Tetragonal La4O4BrClI2 from first principles

La4O4BrClI2 was modelled from La2O2ClI (P4mm; itself a constructed crystal) by replacing 50% of the Cl by Br in an ordered pattern.

Structure relaxed by HSE06 in our DFT code. Relaxed separately: r2SCAN (our DFT code) and the hybrid HISS+SOC (our DFT code).

Computing times, on virtual CPUs of a shared AMD EPYC server
Method | k-points | One run
HSE06 (our DFT code) | 5×5×5 | 82 s on 6 CPUs
r2SCAN (our DFT code) | 5×5×5 | 76 s on 1 CPU
MS2 (VASP) | 5×5×5 | not given
HISS+SOC (our DFT code) | 3×3×3 | 4.2 min on 8 CPUs
One run is the wall time to compute the 12-atom cell from scratch, at fixed geometry with those k-points, plus any analysis of its bands, orbitals and charges, which differs between methods. Semilocal runs correct the energies, forces and stresses of HISS+SOC (our DFT code) for a coarse k-mesh, and a single run's time leaves them out.

The formation energy's elemental references include the Br2 molecule and the I2 molecule. HISS is a doubly range-separated hybrid on PBE, with exact exchange only at middle range.

The crystal is tetragonal (I4mm). Its primitive cell in fractional coordinates:
a, b, c = 5.793, 5.793, 10.058 Å; α, β, γ = 106.74°, 106.74°, 90°
O 0.8247 0.8259 0.1506
O 0.3259 0.3247 0.1506
O 0.3259 0.8259 0.1506
O 0.8247 0.3247 0.1506
Br 0.4214 0.9214 0.8428
Cl 0.9336 0.4336 0.8671
I 0.2458 0.2458 0.4917
I 0.7458 0.7458 0.4917
La 0.0092 0.0092 0.0183
La 0.5092 0.5092 0.0183
La 0.1398 0.6398 0.2796
La 0.6406 0.1406 0.2812

At 0 K, HSE06 finds no imaginary vibration at the zone centre.

Property | HSE06 | r2SCAN | HISS+SOC
Band gap (eV) | 4.85 | 3.91 | 4.97
Formation energy (eV/atom) | −3.125 | −3.279 | n/a
Volume per atom (Å³) | 25.69 | 24.22 | 24.40
Bulk modulus (GPa) | n/a | n/a | 23
Harmonic-mean electron mass (m_e) | n/a | 0.929 | 0.571

In HSE06 the gap is direct in this ordered cell. N12 in the program VASP has no result, as its relaxation didn't settle in 14 steps. Local-orbital PBEsol+D3 in the program SIESTA has no result, as it relaxes the crystal to another structure.